Relaxed structures from a DFT study of these cases:
- methoxo(methyl)bis(methylcyclopentadienyl)hafnium adsorbed on a full inhibitor layer of ethanol (bound by EtOH → C2H5O* + ½ H2; 5.7 per nm²) on bare Ru(0001)
- the reaction Hf(MeCp)2Me(OMe) → C14H19HfO* + H* (by C-H scission; Hf(MeCp)2Me(OMe) = methoxo(methyl)bis(methylcyclopentadienyl)hafnium) at a full inhibitor layer of ethanol (bound by EtOH → C2H5O* + ½ H2; 5.7 per nm²) on bare Ru(0001)
- the reaction [C2H5O]* + Hf(MeCp)2Me(OMe) → Me* + [C2H5O]Hf(MeCp)2(OMe) (Hf(MeCp)2Me(OMe) = methoxo(methyl)bis(methylcyclopentadienyl)hafnium) at a full inhibitor layer of ethanol (bound by EtOH → C2H5O* + ½ H2; 5.7 per nm²) on bare Ru(0001)
- the reaction Hf(MeCp)2Me(OMe) → Hf(MeCp)2(OMe)* + Me* (Hf(MeCp)2Me(OMe) = methoxo(methyl)bis(methylcyclopentadienyl)hafnium) at a full inhibitor layer of ethanol (bound by EtOH → C2H5O* + ½ H2; 5.7 per nm²) on bare Ru(0001)
- methoxo(methyl)bis(methylcyclopentadienyl)hafnium adsorbed on a full inhibitor layer of ethanol (bound by EtOH → C2H5O* + ½ H2; 5.7 per nm²), less one molecule per cell, on bare Ru(0001)
- the reaction Hf(MeCp)2Me(OMe) → C14H19HfO* + H* (by C-H scission; Hf(MeCp)2Me(OMe) = methoxo(methyl)bis(methylcyclopentadienyl)hafnium) at a full inhibitor layer of ethanol (bound by EtOH → C2H5O* + ½ H2; 5.7 per nm²), less one molecule per cell, on bare Ru(0001)
- the reaction [C2H5O]* + Hf(MeCp)2Me(OMe) → Me* + [C2H5O]Hf(MeCp)2(OMe) (Hf(MeCp)2Me(OMe) = methoxo(methyl)bis(methylcyclopentadienyl)hafnium) at a full inhibitor layer of ethanol (bound by EtOH → C2H5O* + ½ H2; 5.7 per nm²), less one molecule per cell, on bare Ru(0001)

They can include metastable forms and reference structures, such as a clean host or a free molecule. Learned potentials proposed many of the starting structures, and made any amorphous part.

A slab (C32H65HfO10Ru100), relaxed in r2SCAN+rVV10 with the first 50 atoms held:
208
Lattice="13.485 0 0 -6.7425 11.6784 0 0 0 30" pbc="T T F"
Ru 0 1.557 6
Ru 2.697 1.557 6
Ru 5.394 1.557 6
Ru 8.091 1.557 6
Ru 10.788 1.557 6
Ru -1.349 3.893 6
Ru 1.348 3.893 6
Ru 4.045 3.893 6
Ru 6.742 3.893 6
Ru 9.439 3.893 6
Ru -2.697 6.229 6
Ru 0 6.229 6
Ru 2.697 6.229 6
Ru 5.394 6.229 6
Ru 8.091 6.229 6
Ru -4.046 8.564 6
Ru -1.349 8.564 6
Ru 1.348 8.564 6
Ru 4.045 8.564 6
Ru 6.742 8.564 6
Ru -5.394 10.9 6
Ru -2.697 10.9 6
Ru 0 10.9 6
Ru 2.697 10.9 6
Ru 5.394 10.9 6
Ru 1.348 0.779 8.126
Ru 4.045 0.779 8.126
Ru 6.742 0.779 8.126
Ru 9.439 0.779 8.126
Ru 12.136 0.779 8.126
Ru 0 3.114 8.126
Ru 2.697 3.114 8.126
Ru 5.394 3.114 8.126
Ru 8.091 3.114 8.126
Ru 10.788 3.114 8.126
Ru -1.349 5.45 8.126
Ru 1.348 5.45 8.126
Ru 4.045 5.45 8.126
Ru 6.742 5.45 8.126
Ru 9.439 5.45 8.126
Ru -2.697 7.786 8.126
Ru 0 7.786 8.126
Ru 2.697 7.786 8.126
Ru 5.394 7.786 8.126
Ru 8.091 7.786 8.126
Ru -4.046 10.121 8.126
Ru -1.349 10.121 8.126
Ru 1.348 10.121 8.126
Ru 4.045 10.121 8.126
Ru 6.742 10.121 8.126
Ru 0.011 1.546 10.238
Ru 2.684 1.546 10.24
Ru 5.397 1.548 10.244
Ru 10.775 1.544 10.24
Ru 8.085 1.56 10.246
Ru -1.356 3.909 10.236
Ru 9.436 3.894 10.249
Ru -0.002 6.221 10.226
Ru -4.047 8.546 10.239
Ru 6.749 8.564 10.207
Ru -2.686 10.891 10.243
Ru 1.362 3.896 10.27
Ru 4.055 3.919 10.252
Ru 6.728 3.881 10.257
Ru -2.7 6.219 10.275
Ru 2.712 6.221 10.271
Ru 5.38 6.226 10.29
Ru 8.107 6.235 10.25
Ru -1.338 8.564 10.253
Ru 1.342 8.572 10.258
Ru 4.036 8.567 10.261
Ru -5.393 10.915 10.281
Ru -0.012 10.904 10.268
Ru 2.703 10.902 10.254
Ru 5.386 10.891 10.266
Ru 4.05 0.814 12.269
Ru 6.791 0.785 12.327
Ru 9.367 0.785 12.315
Ru 12.119 0.817 12.276
Ru -0.046 3.09 12.272
Ru 2.734 3.081 12.285
Ru 5.353 3.086 12.319
Ru 10.836 3.103 12.28
Ru 8.09 3.172 12.295
Ru 6.746 5.417 12.29
Ru 9.414 5.419 12.326
Ru -1.325 5.467 12.316
Ru 1.303 5.464 12.294
Ru -2.719 7.844 12.289
Ru 0.028 7.754 12.31
Ru 2.698 7.813 12.294
Ru 5.412 7.811 12.319
Ru 8.062 7.795 12.282
Ru -4.023 10.116 12.276
Ru -1.36 10.07 12.336
Ru 1.336 10.072 12.275
Ru 6.736 10.086 12.272
Ru 1.332 0.765 12.363
Ru 4.012 10.143 12.383
Ru 4.007 5.422 12.493
H 4.113 7.056 13.336
O 4.033 2.209 13.844
O -1.339 2.365 13.825
O 6.787 8.488 13.805
O 0.004 6.127 13.891
O 8.069 0.941 14.011
O 8.362 4.517 13.965
O -2.492 9.15 13.975
O 1.258 0.826 14.336
O 4.161 10.29 14.369
H 3.153 4.102 14.723
C 3.533 5.118 14.65
H 9.55 3.053 14.771
H 2.69 5.785 14.796
H -4.972 10.568 14.777
H 6.781 10.912 14.823
H -1.015 8.049 14.859
H 0.644 10.898 14.945
H 2.544 9.187 15.031
C 8.097 0.043 15.122
H 5.39 0.401 15.138
C 8.937 3.893 15.116
H 8.677 7.173 15.082
C -2.008 8.424 15.114
H 4.097 8.368 15.092
C -5.713 11.332 15.069
H -3 11.47 15.082
C 3.891 1.924 15.243
C -1.171 2.421 15.241
C 6.799 8.155 15.197
C 3.618 9.344 15.244
H 2.356 11.3 15.165
H 0.649 4.813 15.319
H -2.961 5.31 15.289
C 0.128 5.775 15.279
H 6.229 7.234 15.297
H -2.663 7.558 15.26
H -0.112 2.23 15.421
H 1.616 7.318 15.435
C 4.386 0.543 15.542
H 2.834 2.026 15.49
H 6.067 3.808 15.48
H 11.734 0.384 15.578
H -1.419 3.436 15.563
H -4.681 8.864 15.57
H 10.409 1.527 15.686
H 8.121 3.473 15.711
C 4.531 5.392 15.708
H -0.88 5.633 15.683
C 8.209 7.96 15.678
H 6.281 8.954 15.733
H 4.449 2.674 15.798
C 11.463 1.383 15.92
C 9.779 4.838 15.938
C 5.705 4.669 16.025
C 0.887 6.822 16.079
H 6.874 1.393 16.27
H -1.188 10.024 16.318
C 7.758 0.771 16.406
H 9.18 5.614 16.407
C -1.94 9.237 16.386
H 0.237 7.592 16.491
H 4.418 0.379 16.622
H -2.9 9.691 16.631
C -5.626 11.563 16.569
H 8.576 1.415 16.733
H 10.299 4.279 16.722
C 4.446 6.439 16.677
H 3.657 7.168 16.73
H 8.211 7.658 16.729
C 3.787 9.789 16.694
H 2.08 0.315 16.849
H 0.328 0.554 16.913
H 0.837 3.027 16.85
H 1.429 6.338 16.895
H 3.357 10.778 16.855
H 11.587 1.439 17.007
H 4.843 9.838 16.973
C 6.372 5.297 17.107
H -5.741 10.61 17.093
H 7.547 0.059 17.209
H -1.667 8.572 17.211
H 3.283 9.096 17.373
O 2.61 3.835 17.461
H 7.302 4.971 17.549
C 5.615 6.421 17.488
H 5.639 2.223 17.668
C 1.334 3.363 17.762
H 0.711 4.146 18.217
H 5.878 7.144 18.242
Hf 4.205 4.594 18.268
H 1.37 2.512 18.455
C 5.376 2.701 18.613
H 4.768 1.988 19.183
H 6.312 2.837 19.167
H 1.674 5.97 19.509
H 3.898 7.456 19.642
C 2.629 5.648 19.898
C 3.804 6.427 19.96
C 2.935 4.365 20.408
H 6.989 5.389 20.373
H 6.444 7.07 20.42
H 2.255 3.529 20.476
C 4.848 5.634 20.502
C 4.298 4.358 20.775
C 6.248 6.068 20.803
H 4.838 3.522 21.191
H 6.419 6.093 21.882

A slab (C32H65HfO10Ru100), relaxed in r2SCAN+rVV10 with the first 50 atoms held:
208
Lattice="13.485 0 0 -6.7425 11.6784 0 0 0 30" pbc="T T F"
Ru 0 1.557 6
Ru 2.697 1.557 6
Ru 5.394 1.557 6
Ru 8.091 1.557 6
Ru 10.788 1.557 6
Ru -1.349 3.893 6
Ru 1.348 3.893 6
Ru 4.045 3.893 6
Ru 6.742 3.893 6
Ru 9.439 3.893 6
Ru -2.697 6.229 6
Ru 0 6.229 6
Ru 2.697 6.229 6
Ru 5.394 6.229 6
Ru 8.091 6.229 6
Ru -4.046 8.564 6
Ru -1.349 8.564 6
Ru 1.348 8.564 6
Ru 4.045 8.564 6
Ru 6.742 8.564 6
Ru -5.394 10.9 6
Ru -2.697 10.9 6
Ru 0 10.9 6
Ru 2.697 10.9 6
Ru 5.394 10.9 6
Ru 1.348 0.779 8.126
Ru 4.045 0.779 8.126
Ru 6.742 0.779 8.126
Ru 9.439 0.779 8.126
Ru 12.136 0.779 8.126
Ru 0 3.114 8.126
Ru 2.697 3.114 8.126
Ru 5.394 3.114 8.126
Ru 8.091 3.114 8.126
Ru 10.788 3.114 8.126
Ru -1.349 5.45 8.126
Ru 1.348 5.45 8.126
Ru 4.045 5.45 8.126
Ru 6.742 5.45 8.126
Ru 9.439 5.45 8.126
Ru -2.697 7.786 8.126
Ru 0 7.786 8.126
Ru 2.697 7.786 8.126
Ru 5.394 7.786 8.126
Ru 8.091 7.786 8.126
Ru -4.046 10.121 8.126
Ru -1.349 10.121 8.126
Ru 1.348 10.121 8.126
Ru 4.045 10.121 8.126
Ru 6.742 10.121 8.126
Ru 2.682 1.548 10.24
Ru 0.014 1.55 10.239
Ru 5.4 1.554 10.248
Ru 10.775 1.553 10.248
Ru -1.356 3.908 10.24
Ru -0.002 6.222 10.229
Ru 8.1 6.235 10.239
Ru -4.045 8.546 10.236
Ru -1.338 8.567 10.25
Ru 6.748 8.562 10.208
Ru -2.685 10.898 10.244
Ru -0.011 10.894 10.246
Ru 2.703 10.891 10.241
Ru 8.088 1.569 10.254
Ru 1.362 3.899 10.268
Ru 4.059 3.92 10.257
Ru 6.727 3.88 10.26
Ru 9.439 3.888 10.25
Ru -2.7 6.22 10.271
Ru 2.715 6.222 10.279
Ru 5.38 6.225 10.29
Ru 1.346 8.568 10.263
Ru 4.037 8.565 10.266
Ru -5.395 10.914 10.279
Ru 5.388 10.894 10.268
Ru 6.775 0.749 12.301
Ru 4.045 0.814 12.273
Ru 9.386 0.771 12.294
Ru 12.129 0.821 12.278
Ru -0.043 3.095 12.275
Ru 2.734 3.083 12.284
Ru 5.36 3.073 12.329
Ru 10.827 3.096 12.3
Ru 8.103 3.155 12.32
Ru 6.774 5.403 12.298
Ru 9.403 5.437 12.297
Ru -1.324 5.477 12.31
Ru 1.303 5.471 12.297
Ru -2.715 7.842 12.292
Ru 0.023 7.758 12.298
Ru 2.698 7.821 12.302
Ru 5.421 7.805 12.331
Ru 8.061 7.795 12.278
Ru -4.028 10.118 12.268
Ru -1.385 10.073 12.329
Ru 1.34 10.131 12.308
Ru 6.736 10.084 12.272
Ru 1.333 0.761 12.363
Ru 4.033 10.144 12.372
Ru 3.995 5.43 12.494
H 4.112 7.06 13.344
O -1.3 2.375 13.845
O 6.818 8.443 13.84
O 1.318 11.656 13.837
O 4.017 2.216 13.853
O 8.16 4.659 13.885
O -0.026 6.139 13.892
O -2.457 9.167 13.982
O 1.264 0.775 14.337
O 4.161 10.402 14.347
C 3.403 5.144 14.637
H 3.058 4.116 14.712
H 2.528 5.783 14.719
H -4.98 10.511 14.74
H 6.772 10.856 14.781
H -0.841 8.281 14.871
H 8.903 7.351 14.993
C -5.721 11.27 15.043
H 10.336 3.785 15.095
H -3.09 5.543 15.1
C -1.884 8.501 15.114
H 4.249 8.486 15.088
H -3.04 11.503 15.121
H -2.401 7.543 15.235
C 6.893 8.05 15.214
H 2.664 9.237 15.17
C 8.008 0.028 15.255
H 5.342 0.439 15.251
H 6.856 1.847 15.317
C 3.833 1.959 15.252
H 8.604 2.058 15.309
C -1.047 2.428 15.25
C 8.428 4.714 15.283
H 0.587 4.804 15.307
C 0.046 5.754 15.271
H 6.398 7.08 15.292
C 3.747 9.444 15.276
H 0.003 2.163 15.379
H 2.769 2.06 15.468
H 1.432 7.378 15.525
H 11.656 0.466 15.576
C 4.32 0.586 15.6
H -1.196 3.457 15.581
C 9.905 4.676 15.552
H -0.975 5.58 15.626
H 0.465 11.036 15.589
H 2.217 11.33 15.624
C 7.794 1.446 15.709
H 5.888 3.924 15.709
H 7.976 5.622 15.67
C 8.325 7.974 15.681
H -4.691 8.951 15.701
H 4.37 2.721 15.809
H 7.931 3.875 15.767
C 4.317 5.48 15.75
H 6.322 8.773 15.8
H 10.49 1.75 15.869
C 11.538 1.471 15.982
C 0.746 6.788 16.139
C 5.475 4.798 16.185
C -1.963 9.282 16.409
H -1.281 10.13 16.416
H 10.106 4.659 16.628
H 3.338 7.272 16.629
H 0.053 7.477 16.617
H -2.97 9.65 16.6
C -5.653 11.466 16.55
H 4.297 0.442 16.682
C 4.149 6.566 16.66
H 8.374 7.542 16.685
C 4.047 9.909 16.7
H 2.031 0.25 16.849
H 7.788 1.519 16.8
H 5.118 10.078 16.836
H 0.267 0.408 16.904
H 1.329 6.283 16.912
H 3.541 10.845 16.936
H 11.773 1.466 17.051
H -5.731 10.497 17.052
H 0.936 2.474 17.224
H -1.691 8.621 17.237
C 6.066 5.501 17.272
H 3.722 9.163 17.428
O 2.362 3.915 17.465
H 0.313 4.113 17.46
C 5.259 6.621 17.542
H 5.463 2.332 17.643
C 1.098 3.409 17.764
H 6.975 5.224 17.785
Hf 3.95 4.678 18.292
H 5.446 7.383 18.28
C 5.179 2.799 18.589
H 0.97 3.207 18.835
H 6.11 2.983 19.138
H 4.615 2.057 19.167
H 1.306 5.665 19.649
H 3.298 7.457 19.701
C 2.31 5.485 20.003
C 3.366 6.424 20.013
H 6.687 5.839 20.433
H 5.92 7.431 20.398
C 2.819 4.26 20.487
C 4.532 5.79 20.521
H 2.277 3.331 20.58
C 4.184 4.45 20.801
C 5.852 6.428 20.819
H 4.852 3.698 21.192
H 5.993 6.52 21.899

A slab (C18H45O9Ru100), relaxed in r2SCAN+rVV10 with the first 50 atoms held:
172
Lattice="13.485 0 0 -6.7425 11.6784 0 0 0 25" pbc="T T F"
Ru 0 1.557 6
Ru 2.697 1.557 6
Ru 5.394 1.557 6
Ru 8.091 1.557 6
Ru 10.788 1.557 6
Ru -1.349 3.893 6
Ru 1.348 3.893 6
Ru 4.045 3.893 6
Ru 6.742 3.893 6
Ru 9.439 3.893 6
Ru -2.697 6.229 6
Ru 0 6.229 6
Ru 2.697 6.229 6
Ru 5.394 6.229 6
Ru 8.091 6.229 6
Ru -4.046 8.564 6
Ru -1.349 8.564 6
Ru 1.348 8.564 6
Ru 4.045 8.564 6
Ru 6.742 8.564 6
Ru -5.394 10.9 6
Ru -2.697 10.9 6
Ru 0 10.9 6
Ru 2.697 10.9 6
Ru 5.394 10.9 6
Ru 1.348 0.779 8.126
Ru 4.045 0.779 8.126
Ru 6.742 0.779 8.126
Ru 9.439 0.779 8.126
Ru 12.136 0.779 8.126
Ru 0 3.114 8.126
Ru 2.697 3.114 8.126
Ru 5.394 3.114 8.126
Ru 8.091 3.114 8.126
Ru 10.788 3.114 8.126
Ru -1.349 5.45 8.126
Ru 1.348 5.45 8.126
Ru 4.045 5.45 8.126
Ru 6.742 5.45 8.126
Ru 9.439 5.45 8.126
Ru -2.697 7.786 8.126
Ru 0 7.786 8.126
Ru 2.697 7.786 8.126
Ru 5.394 7.786 8.126
Ru 8.091 7.786 8.126
Ru -4.046 10.121 8.126
Ru -1.349 10.121 8.126
Ru 1.348 10.121 8.126
Ru 4.045 10.121 8.126
Ru 6.742 10.121 8.126
Ru 0.015 1.547 10.243
Ru 2.682 1.547 10.241
Ru 5.4 1.553 10.249
Ru -1.356 3.908 10.245
Ru 4.054 3.908 10.239
Ru 6.739 3.88 10.247
Ru 0 6.223 10.224
Ru 8.101 6.237 10.243
Ru -4.045 8.548 10.246
Ru 6.745 8.559 10.218
Ru -0.013 10.894 10.248
Ru 2.709 10.89 10.244
Ru 8.09 1.569 10.256
Ru 10.778 1.551 10.251
Ru 1.354 3.9 10.272
Ru 9.441 3.888 10.257
Ru -2.701 6.217 10.28
Ru 2.701 6.218 10.261
Ru 5.382 6.224 10.263
Ru -1.336 8.563 10.255
Ru 1.345 8.563 10.27
Ru 4.048 8.572 10.269
Ru -5.394 10.914 10.288
Ru -2.686 10.903 10.259
Ru 5.387 10.894 10.281
Ru 6.774 0.749 12.307
Ru 4.047 0.827 12.295
Ru 9.391 0.765 12.3
Ru 12.128 0.82 12.292
Ru -0.039 3.096 12.278
Ru 2.745 3.123 12.29
Ru 5.352 3.097 12.308
Ru 10.831 3.091 12.311
Ru 8.093 3.158 12.318
Ru 6.758 5.403 12.293
Ru 9.421 5.439 12.315
Ru -1.323 5.467 12.318
Ru 1.349 5.452 12.321
Ru 4.034 5.482 12.303
Ru -2.713 7.838 12.299
Ru 0.027 7.751 12.309
Ru 2.724 7.769 12.293
Ru 5.41 7.76 12.308
Ru 8.058 7.797 12.294
Ru -4.026 10.121 12.282
Ru -1.379 10.069 12.338
Ru 1.325 10.141 12.297
Ru 6.738 10.085 12.292
Ru 1.344 0.772 12.374
Ru 4.029 10.108 12.385
O 4.029 2.376 13.843
O 6.741 8.462 13.84
O 1.334 11.66 13.842
O -1.308 2.37 13.851
O 8.041 4.682 13.874
O 0.019 6.102 13.867
O -2.463 9.148 13.978
O 1.339 0.897 14.353
O 4.075 10.075 14.384
H 3.855 8.06 14.798
H 2.366 9.007 14.838
H 6.938 10.922 14.82
H -0.926 8.182 14.94
H -4.798 10.687 14.877
H 8.665 7.294 15.126
C 3.444 9.048 15.092
C -5.6 11.414 15.107
C 0.119 5.725 15.243
C -1.943 8.528 15.157
C 8.1 0.021 15.262
H 5.324 0.696 15.321
H 8.6 2.088 15.279
C -1.202 2.393 15.275
C 3.98 2.361 15.271
H 0.301 4.647 15.273
C 7.945 4.718 15.295
C 6.747 8.233 15.25
H 3.63 0.263 15.411
H 6.88 1.785 15.435
H 2.183 6.282 15.419
H 6.125 7.35 15.443
H -2.557 7.644 15.367
H 11.76 0.314 15.521
H -0.143 2.265 15.516
H 10.404 1.425 15.561
H 2.957 2.608 15.571
H 4.658 3.14 15.638
H -1.53 3.381 15.615
H 9.83 3.737 15.606
H 7.319 3.883 15.618
H 9.929 5.495 15.575
H 7.431 5.639 15.577
H 0.595 11.005 15.634
H 2.34 11.34 15.57
C 7.864 1.429 15.74
H -0.85 5.925 15.717
C 8.157 8.034 15.75
H -4.755 8.956 15.686
H 6.267 9.093 15.722
C 4.367 0.989 15.752
C 11.44 1.297 15.871
C 9.321 4.651 15.913
C 1.235 6.471 15.931
H 1.05 7.547 15.924
H -1.288 10.312 16.17
C -1.933 9.453 16.35
C 1.129 0.013 16.604
C 3.598 9.22 16.599
H -2.932 9.821 16.587
H 4.441 0.947 16.842
H 7.953 1.5 16.827
H 8.159 7.687 16.787
H 2.038 0.527 16.917
H 0.274 0.625 16.886
H 4.65 9.294 16.879
H 11.48 1.325 16.963
H 9.258 4.67 17.004
H 1.323 6.139 16.969
H 3.098 10.121 16.957
H 3.167 8.361 17.119
H -1.551 8.913 17.221
H -5.682 10.749 17.155

A slab (C32H65HfO10Ru100), relaxed in r2SCAN+rVV10 with the first 50 atoms held:
208
Lattice="13.485 0 0 -6.7425 11.6784 0 0 0 30" pbc="T T F"
Ru 0 1.557 6
Ru 2.697 1.557 6
Ru 5.394 1.557 6
Ru 8.091 1.557 6
Ru 10.788 1.557 6
Ru -1.349 3.893 6
Ru 1.348 3.893 6
Ru 4.045 3.893 6
Ru 6.742 3.893 6
Ru 9.439 3.893 6
Ru -2.697 6.229 6
Ru 0 6.229 6
Ru 2.697 6.229 6
Ru 5.394 6.229 6
Ru 8.091 6.229 6
Ru -4.046 8.564 6
Ru -1.349 8.564 6
Ru 1.348 8.564 6
Ru 4.045 8.564 6
Ru 6.742 8.564 6
Ru -5.394 10.9 6
Ru -2.697 10.9 6
Ru 0 10.9 6
Ru 2.697 10.9 6
Ru 5.394 10.9 6
Ru 1.348 0.779 8.126
Ru 4.045 0.779 8.126
Ru 6.742 0.779 8.126
Ru 9.439 0.779 8.126
Ru 12.136 0.779 8.126
Ru 0 3.114 8.126
Ru 2.697 3.114 8.126
Ru 5.394 3.114 8.126
Ru 8.091 3.114 8.126
Ru 10.788 3.114 8.126
Ru -1.349 5.45 8.126
Ru 1.348 5.45 8.126
Ru 4.045 5.45 8.126
Ru 6.742 5.45 8.126
Ru 9.439 5.45 8.126
Ru -2.697 7.786 8.126
Ru 0 7.786 8.126
Ru 2.697 7.786 8.126
Ru 5.394 7.786 8.126
Ru 8.091 7.786 8.126
Ru -4.046 10.121 8.126
Ru -1.349 10.121 8.126
Ru 1.348 10.121 8.126
Ru 4.045 10.121 8.126
Ru 6.742 10.121 8.126
Ru 2.697 1.563 10.19
Ru 10.783 1.557 10.247
Ru -1.361 3.902 10.238
Ru 6.741 3.886 10.239
Ru 0 6.217 10.219
Ru -4.049 8.548 10.246
Ru -1.352 8.563 10.25
Ru 6.741 8.565 10.233
Ru 0.002 10.9 10.23
Ru 0.032 1.54 10.266
Ru 5.41 1.554 10.257
Ru 8.089 1.562 10.269
Ru 1.36 3.896 10.281
Ru 4.042 3.91 10.26
Ru 9.434 3.889 10.25
Ru -2.702 6.214 10.282
Ru 2.704 6.223 10.278
Ru 5.376 6.225 10.275
Ru 8.096 6.233 10.252
Ru 1.357 8.57 10.268
Ru 4.047 8.568 10.263
Ru -5.391 10.935 10.302
Ru -2.697 10.897 10.251
Ru 2.701 10.888 10.26
Ru 5.391 10.901 10.269
Ru 4.006 0.801 12.26
Ru 6.733 0.784 12.316
Ru 9.436 0.797 12.283
Ru 12.123 0.814 12.279
Ru -0.054 3.11 12.294
Ru 2.702 3.084 12.292
Ru 5.411 3.09 12.28
Ru 8.089 3.14 12.322
Ru 10.832 3.095 12.304
Ru 6.774 5.405 12.286
Ru 9.423 5.426 12.317
Ru -1.331 5.473 12.299
Ru 1.312 5.464 12.305
Ru 0.001 7.736 12.286
Ru -2.721 7.845 12.306
Ru 2.713 7.797 12.293
Ru 5.423 7.798 12.298
Ru 8.055 7.79 12.293
Ru -3.995 10.053 12.316
Ru -1.311 10.143 12.29
Ru 1.325 10.134 12.298
Ru 6.753 10.076 12.285
Ru 4.025 5.43 12.376
Ru 3.997 10.134 12.364
Ru 1.335 0.733 12.497
O 2.887 1.64 13.842
O -0.023 10.938 13.843
O -1.373 2.457 13.894
O 8.001 4.607 13.897
O -0.112 6.208 13.864
O 6.723 8.586 13.857
O -2.991 9.064 14.025
C 0.513 0.175 14.385
O 4.116 5.479 14.387
O 3.916 10.214 14.381
H 6.249 11.446 14.538
H 3.338 8.251 14.725
H 2.037 9.45 14.77
H -5.505 11.17 14.835
H 0.562 1.144 14.885
H 5.293 1.797 14.911
H 2.246 6.184 14.877
H 2.436 4.442 15.017
H -4.508 8.052 14.99
C 3.097 9.296 15.041
H 4.53 3.382 15.118
C 3.179 1.696 15.234
H 9.837 2.094 15.198
C 2.964 5.403 15.175
C -3.5 8.435 15.189
H 7.451 1.329 15.304
C 11.909 2.623 15.285
C 7.792 4.344 15.284
C -0.376 6.09 15.258
C 6.531 8.761 15.261
C -0.131 11.046 15.259
H 7.689 3.263 15.42
H -1.428 5.803 15.384
H 5.561 6.852 15.428
H -2.871 7.561 15.408
H 5.66 9.409 15.373
H 8.632 0.037 15.5
H 10.915 0.73 15.525
C 4.525 2.345 15.465
H -1.734 3.689 15.483
H -0.72 8.173 15.525
H -1.157 11.351 15.493
H 3.164 0.671 15.621
H 6.844 4.804 15.582
H 0.246 5.273 15.639
C 10.737 1.788 15.74
H 2.377 2.264 15.726
H 7.402 9.29 15.661
H 0.037 10.055 15.692
C 7.625 0.358 15.771
H -0.661 2.326 15.822
H 9.877 4.389 15.761
H 0.948 7.675 15.849
H 7.269 6.856 15.894
C 6.344 7.428 15.932
H 9.071 5.94 15.978
C -0.099 7.39 15.966
C 8.954 4.862 16.099
H -4.099 10.263 16.176
C -3.494 9.376 16.376
H 4.785 2.322 16.529
C 3.303 5.575 16.649
C 3.242 9.412 16.555
H -2.478 9.701 16.609
H 10.565 1.908 16.814
H 3.747 6.554 16.829
H 7.559 0.463 16.858
H 1.125 0.598 16.918
H 4.215 9.057 16.896
H 3.135 10.457 16.854
H 4.016 4.813 16.976
H -0.329 7.308 17.032
H 6.07 7.557 16.983
H 2.471 8.826 17.064
H 8.806 4.64 17.16
H 2.4 5.497 17.262
H -3.907 8.876 17.258
H 0.438 4.349 17.433
H 5.867 10.497 17.668
H -2.217 4.058 17.762
C 1.207 0.654 17.994
H 2.576 2.384 18.333
H 7.105 9.393 18.259
C -0.075 4.234 18.376
H 9.552 0.685 18.518
C 6.492 10.257 18.531
C -1.479 4.09 18.551
C 2.002 1.565 18.742
C -6.131 11.412 18.908
O 11.412 1.021 19.315
Hf -0.402 1.96 19.283
H 3.55 10.974 19.332
C 10.176 0.384 19.368
H 5.84 9.96 19.354
C 0.522 4.225 19.655
H 9.67 3.402 19.817
C -1.753 3.966 19.927
H 1.577 4.314 19.861
C 1.847 1.261 20.11
C 0.985 0.133 20.213
H 9.648 0.647 20.291
C 10.384 3.791 20.544
C -0.503 4 20.619
H 2.295 1.791 20.937
H 10 4.746 20.914
H -6.061 11.328 21.13
H 10.417 3.1 21.388
H -0.377 3.98 21.692
